Relaxed structures from a DFT study of interstitial C at the coincidence interface of Si-terminated CoSi2(111) with Ru(0001)

They can include metastable forms and reference structures, such as a clean host or a free molecule. Learned potentials proposed many of the starting structures, and made any amorphous part.

A periodic cell (CCo35Ru52Si70), relaxed in r2SCAN with the first 34 atoms held:
158
Lattice="9.3964 3.255 0 -7.5171 6.51 0 5.6379 -1.085 23.7908" pbc="T T T"
Ru 3.912 2.855 18.976
Ru 2.38 4.944 18.976
Ru 4.955 5.226 18.976
Ru 8.289 0.727 19.127
Ru 1.214 2.445 19.085
Ru 6.659 3.095 19.085
Ru 12.126 3.571 19.127
Ru 7.745 5.472 19.127
Ru 3.374 7.486 19.085
Ru 5.478 0.576 19.239
Ru -0.377 4.727 19.239
Ru 6.146 7.722 19.239
Ru 9.387 3.257 19.702
Si 7.393 1.989 21.032
Si 11.482 2.164 21.032
Si -1.889 5.427 21.043
Si 9.285 5.617 21.032
Si 3.792 1.95 21.06
Si 1.656 5.5 21.06
Si 5.798 5.575 21.06
Co 3.749 4.342 21.362
Co 9.461 1.158 21.522
Co 7.531 4.242 21.522
Co 11.167 4.371 21.522
Co 5.596 1.034 21.928
Co -0.04 4.396 21.928
Co 5.69 7.596 21.928
Si 1.897 3.27 22.482
Si 5.603 3.274 22.482
Si 9.387 3.257 22.494
Si 3.747 6.482 22.482
Si 7.528 0.05 22.628
Si 13.093 3.25 22.628
Si 7.539 6.47 22.628
Si -1.888 5.43 0.124
Si 3.771 2.187 0.17
Si 1.87 5.406 0.17
Si 5.608 5.443 0.17
Si -0.011 2.177 0.363
Si -5.646 5.434 0.363
Si -0.007 8.685 0.363
Co -3.723 4.334 0.972
Co 3.749 4.344 0.959
Co -0.023 4.39 0.973
Co -1.92 7.567 0.972
Co 1.912 1.116 1.075
Co 7.465 4.369 1.074
Co 1.872 7.551 1.073
Si 5.597 3.237 1.779
Si -1.874 3.285 1.812
Si 1.865 3.299 1.78
Si 9.386 3.26 1.808
Si -3.753 6.489 1.811
Si -0.038 6.516 1.812
Si 3.785 6.498 1.778
Si -3.763 4.349 3.304
Si 3.751 4.35 3.284
Si -0.007 4.355 3.305
Si -1.89 7.604 3.304
Si 1.882 1.097 3.356
Si 7.504 4.362 3.356
Si 1.866 7.599 3.355
Co -1.89 3.281 4.106
Co 1.882 3.274 4.071
Co 5.617 3.269 4.069
Co 9.388 3.267 4.086
Co -3.753 6.516 4.106
Co -0.017 6.511 4.106
Co 3.752 6.505 4.067
Si -0.004 2.188 4.819
Si 7.499 2.18 4.816
Si 3.754 8.68 4.813
Si 3.755 2.181 4.873
Si -1.887 5.436 4.892
Si 1.871 5.43 4.871
Si 5.626 5.437 4.867
Si -1.922 3.289 6.396
Si 1.902 3.269 6.364
Si 5.615 3.296 6.362
Si 9.391 3.272 6.365
Si -3.728 6.549 6.397
Si 0 6.486 6.396
Si 3.739 6.502 6.36
Co -0.011 2.235 7.101
Co 7.467 2.162 7.096
Co 3.799 8.674 7.091
Co 3.785 2.217 7.208
Co -1.882 5.441 7.222
Co 1.89 5.394 7.204
Co 5.585 5.451 7.198
Si 1.867 1.099 7.812
Si 7.508 4.352 7.808
Si 1.876 7.615 7.801
Si 5.613 1.088 8.005
Si -0.003 4.377 8.005
Si 3.755 4.354 8.05
Si 5.652 7.598 8.002
Si 7.489 2.138 9.338
Si -0.037 2.227 9.341
Si 3.799 8.712 9.331
Si 3.768 2.221 9.492
Si -1.875 5.44 9.479
Si 1.903 5.425 9.485
Si 5.603 5.431 9.481
Co 1.818 1.113 10.039
Co 7.527 4.306 10.033
Co 1.906 7.662 10.019
Co 5.573 1.033 10.447
Co -0.02 4.451 10.446
Co 5.74 7.574 10.433
Co 3.764 4.359 10.611
Si 3.552 0.03 10.927
Si 1.729 3.149 10.891
Si 5.843 3.199 10.924
Si 9.364 3.283 10.871
Si 7.618 6.332 10.945
Si 0.127 6.702 10.945
Si 3.706 6.745 10.906
Ru -1.875 5.432 12.228
Ru 1.96 8.05 12.638
Ru 1.353 1.041 12.662
Ru 7.833 3.973 12.704
Ru 4.853 8.336 12.78
Ru 4.173 1.231 12.865
Ru 6.751 1.439 12.864
Ru -0.245 3.21 12.858
Ru 0.843 5.578 12.908
Ru 6.315 6.226 12.912
Ru 2.543 3.448 13.009
Ru 5.124 3.739 13.023
Ru 3.598 5.793 12.98
C 10.786 2.611 13.669
Ru 2.828 0.28 14.938
Ru 5.49 0.449 14.937
Ru 6.726 3.009 14.934
Ru 9.307 3.294 14.905
Ru 7.819 5.488 14.908
Ru 0.688 7.237 14.935
Ru 1.121 2.481 14.958
Ru 3.906 2.68 15.02
Ru -0.495 4.762 14.956
Ru 2.267 5.032 15.018
Ru 5.074 5.333 15.022
Ru 3.433 7.486 14.957
Ru 6.27 7.796 14.968
Ru 2.419 3.389 16.967
Ru 5.25 3.672 16.954
Ru 10.665 4.133 17.049
Ru 3.582 5.97 16.996
Ru 4.084 1.122 17.073
Ru 6.784 1.416 17.078
Ru 9.506 1.721 17.055
Ru -0.308 3.171 17.08
Ru 7.999 3.918 17.092
Ru -1.882 5.431 17.132
Ru 0.8 5.666 17.055
Ru 6.386 6.23 17.053
Ru 4.76 8.436 17.085

A periodic cell (CCo35Ru52Si70), relaxed in r2SCAN with the first 34 atoms held:
158
Lattice="9.3964 3.255 0 -7.5171 6.51 0 5.6379 -1.085 23.7908" pbc="T T T"
Ru 3.912 2.855 18.976
Ru 2.38 4.944 18.976
Ru 4.955 5.226 18.976
Ru 8.289 0.727 19.127
Ru 1.214 2.445 19.085
Ru 6.659 3.095 19.085
Ru 12.126 3.571 19.127
Ru 7.745 5.472 19.127
Ru 3.374 7.486 19.085
Ru 5.478 0.576 19.239
Ru -0.377 4.727 19.239
Ru 6.146 7.722 19.239
Ru 9.387 3.257 19.702
Si 7.393 1.989 21.032
Si 11.482 2.164 21.032
Si -1.889 5.427 21.043
Si 9.285 5.617 21.032
Si 3.792 1.95 21.06
Si 1.656 5.5 21.06
Si 5.798 5.575 21.06
Co 3.749 4.342 21.362
Co 9.461 1.158 21.522
Co 7.531 4.242 21.522
Co 11.167 4.371 21.522
Co 5.596 1.034 21.928
Co -0.04 4.396 21.928
Co 5.69 7.596 21.928
Si 1.897 3.27 22.482
Si 5.603 3.274 22.482
Si 9.387 3.257 22.494
Si 3.747 6.482 22.482
Si 7.528 0.05 22.628
Si 13.093 3.25 22.628
Si 7.539 6.47 22.628
Si -1.89 5.43 0.12
Si 3.769 2.188 0.167
Si 1.869 5.405 0.169
Si 5.607 5.442 0.168
Si -0.014 2.176 0.36
Si -5.648 5.435 0.361
Si -0.009 8.683 0.361
Co -3.725 4.333 0.966
Co 3.748 4.344 0.956
Co -0.025 4.39 0.967
Co -1.922 7.567 0.968
Co 1.909 1.117 1.071
Co 7.463 4.367 1.071
Co 1.871 7.552 1.07
Si 5.594 3.236 1.774
Si -1.877 3.284 1.801
Si 1.863 3.299 1.773
Si 9.385 3.26 1.802
Si -3.755 6.489 1.798
Si -0.039 6.515 1.802
Si 3.784 6.497 1.771
Si 1.874 1.097 3.349
Si -3.766 4.349 3.295
Si 3.748 4.348 3.279
Si -0.012 4.354 3.296
Si 7.501 4.357 3.349
Si -1.893 7.602 3.297
Si 1.865 7.598 3.348
Co -1.895 3.275 4.091
Co 1.875 3.275 4.06
Co 5.614 3.265 4.062
Co 9.383 3.264 4.076
Co -3.761 6.518 4.087
Co -0.019 6.512 4.091
Co 3.752 6.506 4.057
Si -0.009 2.187 4.808
Si 7.495 2.177 4.81
Si 3.75 8.68 4.803
Si 3.747 2.181 4.856
Si -1.893 5.435 4.859
Si 1.869 5.431 4.855
Si 5.622 5.433 4.856
Si 3.741 6.504 6.349
Si -1.929 3.278 6.377
Si 1.887 3.272 6.352
Si 5.612 3.287 6.355
Si 9.381 3.27 6.354
Si -0.001 6.491 6.378
Si -3.745 6.55 6.375
Co -0.02 2.225 7.088
Co 7.469 2.162 7.093
Co 3.783 8.676 7.08
Co 3.766 2.219 7.184
Co -1.892 5.439 7.17
Co 1.892 5.402 7.181
Co 5.583 5.438 7.184
Si 1.859 1.1 7.8
Si 7.502 4.349 7.817
Si 1.869 7.608 7.805
Si 5.603 1.097 7.968
Si 0.002 4.372 7.963
Si 3.747 4.352 8.038
Si 5.634 7.59 7.965
Si 7.479 2.146 9.336
Si -0.042 2.234 9.33
Si 3.783 8.692 9.316
Si -1.882 5.437 9.378
Si 3.738 2.224 9.469
Si 1.911 5.425 9.467
Si 5.591 5.42 9.469
Co 1.791 1.096 10.026
Co 1.892 7.663 10.031
Co 7.531 4.313 10.053
Co 5.556 1.059 10.367
Co 0.008 4.431 10.357
Co 5.688 7.573 10.359
Co 3.754 4.355 10.607
Si 3.506 0.034 10.886
Si 1.712 3.12 10.904
Si 5.827 3.197 10.907
Si 9.381 3.264 10.93
Si 7.62 6.348 10.926
Si 0.118 6.7 10.934
Si 3.692 6.75 10.92
Ru -1.882 5.431 11.884
Ru 1.346 0.973 12.735
Ru 2.029 8.094 12.727
Ru 6.762 1.459 12.832
Ru -0.242 3.223 12.849
Ru 7.876 3.94 12.752
Ru 4.807 8.367 12.832
Ru 4.143 1.152 12.87
Ru 0.834 5.583 12.895
Ru 6.317 6.197 12.888
Ru 2.552 3.445 13.002
Ru 5.128 3.749 13.007
Ru 3.585 5.821 13.004
C -2.679 5.793 13.612
Ru 2.708 0.252 14.927
Ru 1.125 2.446 14.93
Ru 6.704 2.997 14.943
Ru 9.391 3.251 14.854
Ru 7.81 5.518 14.905
Ru 0.712 7.26 14.9
Ru 3.42 7.559 14.929
Ru 5.53 0.525 15.027
Ru 3.919 2.699 15.021
Ru -0.485 4.758 14.986
Ru 2.246 5.006 15.016
Ru 5.096 5.313 15.028
Ru 6.182 7.762 15.028
Ru 9.508 1.712 17.035
Ru 2.413 3.379 16.962
Ru 5.247 3.667 16.967
Ru 7.994 3.923 17.036
Ru 10.651 4.131 17.047
Ru 0.799 5.683 17.048
Ru 3.577 5.984 16.963
Ru 4.053 1.121 17.069
Ru 6.825 1.44 17.109
Ru -0.301 3.158 17.074
Ru -1.889 5.428 17.149
Ru 6.389 6.202 17.082
Ru 4.731 8.445 17.098

A periodic cell (CCo35Ru52Si70), relaxed in r2SCAN with the first 34 atoms held:
158
Lattice="9.3964 3.255 0 -7.5171 6.51 0 5.6379 -1.085 23.7908" pbc="T T T"
Ru 3.912 2.855 18.976
Ru 2.38 4.944 18.976
Ru 4.955 5.226 18.976
Ru 8.289 0.727 19.127
Ru 1.214 2.445 19.085
Ru 6.659 3.095 19.085
Ru 12.126 3.571 19.127
Ru 7.745 5.472 19.127
Ru 3.374 7.486 19.085
Ru 5.478 0.576 19.239
Ru -0.377 4.727 19.239
Ru 6.146 7.722 19.239
Ru 9.387 3.257 19.702
Si 7.393 1.989 21.032
Si 11.482 2.164 21.032
Si -1.889 5.427 21.043
Si 9.285 5.617 21.032
Si 3.792 1.95 21.06
Si 1.656 5.5 21.06
Si 5.798 5.575 21.06
Co 3.749 4.342 21.362
Co 9.461 1.158 21.522
Co 7.531 4.242 21.522
Co 11.167 4.371 21.522
Co 5.596 1.034 21.928
Co -0.04 4.396 21.928
Co 5.69 7.596 21.928
Si 1.897 3.27 22.482
Si 5.603 3.274 22.482
Si 9.387 3.257 22.494
Si 3.747 6.482 22.482
Si 7.528 0.05 22.628
Si 13.093 3.25 22.628
Si 7.539 6.47 22.628
Si -1.874 5.421 0.124
Si 3.785 2.179 0.171
Si 1.885 5.399 0.172
Si 5.622 5.434 0.172
Si 0.006 2.164 0.365
Si -5.625 5.423 0.364
Si 0.013 8.674 0.364
Co -3.703 4.323 0.974
Co 3.766 4.335 0.96
Co -0.004 4.378 0.973
Co -1.901 7.555 0.971
Co 1.931 1.105 1.078
Co 7.483 4.356 1.075
Co 1.894 7.542 1.074
Si 5.616 3.223 1.777
Si 9.409 3.248 1.811
Si -1.85 3.271 1.813
Si 1.887 3.287 1.782
Si -3.731 6.476 1.812
Si -0.014 6.502 1.806
Si 3.807 6.487 1.783
Si -3.719 4.325 3.309
Si 0.034 4.328 3.306
Si 3.789 4.328 3.287
Si -1.848 7.579 3.303
Si 1.927 1.072 3.364
Si 7.55 4.333 3.358
Si 1.915 7.576 3.356
Co -1.842 3.248 4.105
Co 1.924 3.246 4.075
Co 5.657 3.242 4.065
Co 9.437 3.242 4.09
Co -3.706 6.491 4.108
Co 0.031 6.486 4.097
Co 3.8 6.483 4.073
Si 0.045 2.159 4.843
Si 7.545 2.154 4.808
Si 3.804 8.655 4.83
Si 3.801 2.153 4.881
Si -1.835 5.404 4.881
Si 1.922 5.403 4.872
Si 5.675 5.405 4.865
Si -1.84 3.233 6.395
Si 1.963 3.233 6.369
Si 5.679 3.243 6.362
Si 9.472 3.238 6.372
Si -3.665 6.51 6.399
Si 0.068 6.452 6.387
Si 3.806 6.473 6.365
Co 7.554 2.127 7.082
Co 0.078 2.182 7.139
Co 3.869 8.645 7.117
Co 3.835 2.173 7.22
Co -1.806 5.393 7.199
Co 1.954 5.364 7.204
Co 5.655 5.397 7.19
Si 7.58 4.308 7.811
Si 1.945 7.576 7.821
Si 1.945 1.058 7.894
Si 5.702 1.056 7.962
Si 0.08 4.321 7.997
Si 3.815 4.319 8.037
Si 5.729 7.543 7.977
Si 7.586 2.111 9.321
Si 3.874 8.644 9.339
Si 0.064 2.144 9.383
Si -1.745 5.368 9.434
Si 3.851 2.199 9.491
Si 1.964 5.398 9.487
Si 5.668 5.366 9.471
Co 7.598 4.271 10.032
Co 1.997 7.624 10.055
Co 1.929 1.02 10.214
Co 5.713 1.026 10.357
Co 5.816 7.504 10.392
Co 0.037 4.411 10.462
Co 3.808 4.318 10.614
Si -3.632 6.41 10.704
Si 1.795 3.15 10.89
Si 5.915 3.178 10.938
Si 9.361 3.208 10.909
Si 3.805 6.68 10.9
Si 7.665 6.279 10.958
Si 0.206 6.685 10.957
C 2.622 0.353 11.958
Ru -1.837 5.422 12.234
Ru 7.847 3.939 12.736
Ru 1.972 8.095 12.757
Ru 4.759 8.324 12.825
Ru 4.149 1.243 12.883
Ru 6.737 1.444 12.852
Ru -0.268 3.244 12.881
Ru 10.523 4.272 12.853
Ru 0.83 5.588 12.93
Ru 6.286 6.245 12.904
Ru 2.509 3.488 13.024
Ru 5.094 3.743 13.003
Ru 3.577 5.838 13.007
Ru 2.738 0.252 14.947
Ru 5.486 0.457 14.943
Ru 6.68 3.011 14.938
Ru 9.339 3.242 14.899
Ru 7.785 5.522 14.92
Ru 0.689 7.265 14.931
Ru 3.416 7.582 14.921
Ru 6.219 7.824 14.947
Ru 1.094 2.486 14.973
Ru 3.899 2.704 15.015
Ru -0.519 4.769 14.974
Ru 2.237 5.026 15.043
Ru 5.07 5.312 15.019
Ru 2.414 3.385 16.984
Ru 5.239 3.672 16.961
Ru 7.971 3.926 17.036
Ru 10.643 4.132 17.048
Ru 3.575 5.998 16.965
Ru 6.367 6.239 17.048
Ru 4.071 1.129 17.057
Ru 6.781 1.424 17.076
Ru 9.496 1.722 17.068
Ru -0.319 3.172 17.083
Ru -1.902 5.434 17.139
Ru 0.786 5.676 17.06
Ru 4.751 8.439 17.078

A periodic cell (CCo35Ru52Si70), relaxed in r2SCAN with the first 34 atoms held:
158
Lattice="9.3964 3.255 0 -7.5171 6.51 0 5.6379 -1.085 23.7908" pbc="T T T"
Ru 3.912 2.855 18.976
Ru 2.38 4.944 18.976
Ru 4.955 5.226 18.976
Ru 8.289 0.727 19.127
Ru 1.214 2.445 19.085
Ru 6.659 3.095 19.085
Ru 12.126 3.571 19.127
Ru 7.745 5.472 19.127
Ru 3.374 7.486 19.085
Ru 5.478 0.576 19.239
Ru -0.377 4.727 19.239
Ru 6.146 7.722 19.239
Ru 9.387 3.257 19.702
Si 7.393 1.989 21.032
Si 11.482 2.164 21.032
Si -1.889 5.427 21.043
Si 9.285 5.617 21.032
Si 3.792 1.95 21.06
Si 1.656 5.5 21.06
Si 5.798 5.575 21.06
Co 3.749 4.342 21.362
Co 9.461 1.158 21.522
Co 7.531 4.242 21.522
Co 11.167 4.371 21.522
Co 5.596 1.034 21.928
Co -0.04 4.396 21.928
Co 5.69 7.596 21.928
Si 1.897 3.27 22.482
Si 5.603 3.274 22.482
Si 9.387 3.257 22.494
Si 3.747 6.482 22.482
Si 7.528 0.05 22.628
Si 13.093 3.25 22.628
Si 7.539 6.47 22.628
Si -1.869 5.416 0.124
Si 3.792 2.172 0.172
Si 1.894 5.393 0.173
Si 5.628 5.428 0.172
Si 0.014 2.158 0.365
Si -5.617 5.416 0.364
Si 0.021 8.665 0.365
Co -3.696 4.314 0.972
Co 3.776 4.326 0.962
Co 0.005 4.373 0.972
Co -1.893 7.548 0.972
Co 1.938 1.098 1.077
Co 7.492 4.347 1.075
Co 1.903 7.535 1.077
Si 5.628 3.211 1.779
Si 9.419 3.239 1.814
Si -1.84 3.264 1.805
Si 1.897 3.279 1.782
Si -3.723 6.466 1.808
Si -0.004 6.494 1.809
Si 3.816 6.477 1.784
Si -3.707 4.307 3.305
Si 0.052 4.316 3.305
Si 3.813 4.309 3.29
Si -1.828 7.56 3.306
Si 1.943 1.057 3.362
Si 7.572 4.314 3.36
Si 1.934 7.561 3.362
Co -1.826 3.233 4.093
Co 1.944 3.235 4.075
Co 5.688 3.22 4.069
Co 9.457 3.224 4.097
Co -3.691 6.47 4.099
Co 0.054 6.47 4.103
Co 3.815 6.463 4.076
Si 0.063 2.146 4.831
Si 7.572 2.132 4.839
Si 3.826 8.634 4.838
Si 3.823 2.134 4.863
Si -1.816 5.388 4.876
Si 1.942 5.385 4.891
Si 5.695 5.386 4.856
Si -1.816 3.22 6.38
Si 1.994 3.22 6.37
Si 5.73 3.204 6.365
Si 9.5 3.206 6.378
Si 0.099 6.429 6.394
Si 3.827 6.446 6.369
Si -3.647 6.478 6.389
Co 7.608 2.08 7.134
Co 0.099 2.168 7.116
Co 3.887 8.61 7.129
Co 3.875 2.138 7.184
Co 1.978 5.35 7.239
Co -1.782 5.381 7.19
Co 5.688 5.371 7.172
Si 7.623 4.277 7.793
Si 1.972 1.04 7.856
Si 1.998 7.541 7.912
Si 5.729 1.032 7.983
Si 0.081 4.307 7.997
Si 3.845 4.267 8.018
Si 5.765 7.525 7.965
Si 0.076 2.142 9.349
Si 3.935 8.645 9.348
Si 7.667 2.054 9.375
Si 5.792 5.293 9.406
Si -1.768 5.379 9.436
Si 3.871 2.118 9.453
Si 1.968 5.326 9.511
Co 7.648 4.218 10.018
Co 1.954 1.024 10.12
Co 2.133 7.578 10.255
Co 5.71 0.979 10.392
Co 5.885 7.478 10.39
Co 0.025 4.387 10.468
Co 3.819 4.179 10.571
Si 4.014 6.362 10.673
Si 1.762 3.06 10.925
Si 5.96 3.141 10.946
Si 9.45 3.296 10.923
Si -3.765 6.422 10.861
Si 7.692 6.204 10.985
Si 0.183 6.636 10.962
C 3.253 7.539 11.923
Ru -1.877 5.44 12.297
Ru 7.851 4.004 12.717
Ru 1.292 1.014 12.807
Ru 6.698 1.434 12.849
Ru 4.801 8.45 12.802
Ru 4.021 1.187 12.854
Ru 9.317 1.737 12.863
Ru -0.258 3.225 12.894
Ru 0.793 5.581 12.939
Ru 6.275 6.251 12.9
Ru 2.521 3.468 13.023
Ru 5.101 3.753 12.991
Ru 3.565 5.829 12.963
Ru 2.71 0.247 14.898
Ru 5.462 0.457 14.919
Ru 6.678 3.016 14.926
Ru 9.352 3.308 14.914
Ru 7.774 5.529 14.922
Ru 1.107 2.471 14.97
Ru 3.913 2.699 15.012
Ru -0.522 4.768 14.988
Ru 2.239 5.036 15.024
Ru 5.056 5.327 14.999
Ru 0.647 7.253 14.956
Ru 3.408 7.583 14.973
Ru 6.212 7.815 14.961
Ru 4.057 1.121 17.048
Ru 2.418 3.389 16.965
Ru 5.239 3.68 16.954
Ru 7.964 3.935 17.036
Ru 3.571 5.987 16.969
Ru 6.765 1.426 17.079
Ru 9.486 1.733 17.054
Ru -0.319 3.167 17.085
Ru 10.64 4.137 17.077
Ru -1.909 5.439 17.122
Ru 0.784 5.671 17.072
Ru 6.359 6.238 17.059
Ru 4.751 8.447 17.083

A periodic cell (CCo35Ru52Si70), relaxed in r2SCAN with the first 34 atoms held:
158
Lattice="9.3964 3.255 0 -7.5171 6.51 0 5.6379 -1.085 23.7908" pbc="T T T"
Ru 3.912 2.855 18.976
Ru 2.38 4.944 18.976
Ru 4.955 5.226 18.976
Ru 8.289 0.727 19.127
Ru 1.214 2.445 19.085
Ru 6.659 3.095 19.085
Ru 12.126 3.571 19.127
Ru 7.745 5.472 19.127
Ru 3.374 7.486 19.085
Ru 5.478 0.576 19.239
Ru -0.377 4.727 19.239
Ru 6.146 7.722 19.239
Ru 9.387 3.257 19.702
Si 7.393 1.989 21.032
Si 11.482 2.164 21.032
Si -1.889 5.427 21.043
Si 9.285 5.617 21.032
Si 3.792 1.95 21.06
Si 1.656 5.5 21.06
Si 5.798 5.575 21.06
Co 3.749 4.342 21.362
Co 9.461 1.158 21.522
Co 7.531 4.242 21.522
Co 11.167 4.371 21.522
Co 5.596 1.034 21.928
Co -0.04 4.396 21.928
Co 5.69 7.596 21.928
Si 1.897 3.27 22.482
Si 5.603 3.274 22.482
Si 9.387 3.257 22.494
Si 3.747 6.482 22.482
Si 7.528 0.05 22.628
Si 13.093 3.25 22.628
Si 7.539 6.47 22.628
Si -1.874 5.433 0.123
Si 3.785 2.191 0.169
Si 1.886 5.41 0.17
Si 5.623 5.447 0.171
Si 0.009 2.181 0.363
Si -5.625 5.439 0.363
Si 0.013 8.689 0.364
Co -3.703 4.338 0.972
Co 3.767 4.349 0.958
Co -0.003 4.395 0.97
Co -1.901 7.57 0.97
Co 1.932 1.121 1.075
Co 7.486 4.373 1.073
Co 1.894 7.558 1.073
Si 5.617 3.241 1.77
Si -1.849 3.291 1.809
Si 1.889 3.304 1.781
Si 9.411 3.266 1.809
Si -3.73 6.495 1.811
Si -0.014 6.52 1.806
Si 3.808 6.505 1.777
Si -3.718 4.36 3.305
Si 0.039 4.364 3.301
Si 3.792 4.361 3.282
Si -1.848 7.612 3.301
Si 1.928 1.107 3.358
Si 7.554 4.373 3.354
Si 1.913 7.611 3.355
Co -1.838 3.292 4.1
Co 1.927 3.284 4.073
Co 5.664 3.282 4.056
Co 9.437 3.279 4.088
Co -3.706 6.527 4.107
Co 0.03 6.52 4.098
Co 3.799 6.518 4.066
Si 0.045 2.201 4.829
Si 7.546 2.19 4.805
Si 3.803 8.691 4.82
Si 3.806 2.195 4.869
Si -1.837 5.446 4.89
Si 1.923 5.443 4.869
Si 5.679 5.45 4.853
Si 5.683 3.309 6.348
Si -1.837 3.303 6.388
Si 1.974 3.288 6.364
Si 9.462 3.292 6.364
Si 0.062 6.497 6.387
Si 3.81 6.522 6.359
Si -3.664 6.566 6.397
Co 7.534 2.171 7.078
Co 0.076 2.252 7.119
Co 3.864 8.698 7.106
Co 3.856 2.235 7.203
Co 1.958 5.415 7.202
Co -1.817 5.451 7.221
Co 5.672 5.467 7.171
Si 1.95 1.124 7.842
Si 7.591 4.361 7.793
Si 1.943 7.631 7.795
Si 5.685 1.099 7.997
Si 0.067 4.398 8.008
Si 3.84 4.382 8.028
Si 5.715 7.614 7.997
Si 7.578 2.147 9.305
Si 3.872 8.757 9.335
Si 0.078 2.255 9.365
Si 5.744 5.447 9.432
Si 3.857 2.238 9.48
Si -1.802 5.455 9.479
Si 1.976 5.466 9.476
Co 7.659 4.311 10.013
Co 1.966 7.701 10.017
Co 1.925 1.148 10.097
Co 5.645 1.04 10.441
Co 5.794 7.606 10.433
Co 3.928 4.428 10.535
Co 0.053 4.489 10.468
Si 3.648 0.017 10.924
Si 1.854 3.223 10.871
Si 6.045 3.165 10.939
Si 9.471 3.289 10.932
Si 7.692 6.354 10.902
Si 3.734 6.871 10.943
Si 0.211 6.746 10.982
C 4.934 5.261 11.885
Ru -1.869 5.459 12.277
Ru 7.908 3.939 12.742
Ru 2.006 8.111 12.732
Ru 1.327 0.965 12.802
Ru 6.339 6.265 12.821
Ru 4.087 1.178 12.916
Ru 6.724 1.447 12.869
Ru -0.263 3.214 12.875
Ru 0.837 5.562 12.931
Ru 4.76 8.411 12.85
Ru 2.465 3.408 13.049
Ru 5.129 3.645 12.989
Ru 3.477 5.898 13.021
Ru 2.725 0.238 14.928
Ru 5.497 0.445 14.949
Ru 6.702 3.011 14.934
Ru 9.375 3.245 14.883
Ru 7.777 5.512 14.903
Ru 0.695 7.256 14.924
Ru 3.426 7.575 14.939
Ru 1.097 2.442 14.967
Ru 3.897 2.7 15.045
Ru -0.523 4.759 14.97
Ru 5.069 5.297 15.038
Ru 6.217 7.806 14.958
Ru 2.229 4.983 15.053
Ru 9.498 1.711 17.04
Ru 2.407 3.364 16.991
Ru 5.248 3.668 16.968
Ru 3.57 5.982 16.968
Ru 4.069 1.112 17.055
Ru 6.787 1.422 17.076
Ru -0.317 3.164 17.08
Ru 7.984 3.917 17.057
Ru 10.643 4.119 17.058
Ru -1.901 5.423 17.122
Ru 0.782 5.672 17.055
Ru 6.371 6.235 17.057
Ru 4.752 8.435 17.099
